Relaxed point defects in BiGa2S4 (P4/nnc)

Each is one defect in a periodic cell, named by the atoms that it adds and removes. Nearby atoms may have rearranged, and its site needn't be the most stable one. Unless it was free, the lattice is the bulk crystal's, which may come from another functional.

S in place of one Ga atom (Bi8Ga15S33, charge -4, atomic moments summing to 0.6 μB), loosely relaxed in r2SCAN:
56
Lattice="7.5939 7.5939 0 -7.5939 7.5939 0 0 0 12.1129" pbc="T T T"
Ga -1.872 9.501 0.074
Bi 1.84 1.982 1.345
S 0.719 4.569 1.394
Bi 1.814 9.385 1.417
S 3.165 6.971 1.512
S 6.865 8.23 1.502
S 4.376 10.634 1.47
S -3.147 10.699 1.542
S 0.694 12.083 1.519
S -4.537 6.966 1.571
S -0.764 8.278 1.68
Ga 1.948 5.681 2.961
Ga 5.632 9.465 2.972
Ga -1.979 9.546 3.128
Ga 1.845 13.311 3.06
S 3.314 4.433 4.299
S -0.751 3.126 4.419
S 4.463 8.297 4.535
Bi 1.868 2.025 4.609
S 0.817 6.78 4.617
S -0.68 10.747 4.584
S 3.052 12.06 4.556
S 0.64 14.504 4.586
S -3.141 8.345 4.68
Bi 1.893 9.403 4.655
Ga -1.896 1.954 6.038
Ga 2.199 5.49 6.081
Ga 1.862 13.293 6.119
Ga -1.866 9.57 6.153
S 1.248 3.682 6.99
S 3.259 6.9 7.42
Bi 5.588 5.755 7.544
S -3.051 3.191 7.568
Bi -1.751 5.822 7.602
S -4.6 7.037 7.553
S 6.886 8.295 7.55
S -0.567 8.394 7.61
S -3.056 10.738 7.697
S 0.772 12.028 7.655
S 0.451 5.045 8.591
Ga -1.894 1.928 9.086
Ga -5.644 5.748 9.118
Ga -1.776 9.551 9.166
S 4.368 8.276 10.51
S -4.391 4.573 10.63
S -6.872 6.951 10.624
S -3.008 8.278 10.637
S -0.699 2.985 10.698
S 3.195 4.484 10.668
Bi 5.5 5.695 10.683
Bi -1.507 5.865 10.661
S -0.659 10.787 10.723
S 0.705 7.41 10.948
Ga 1.962 5.844 11.918
Ga -5.67 5.719 12.105
Ga 5.602 9.387 12.084
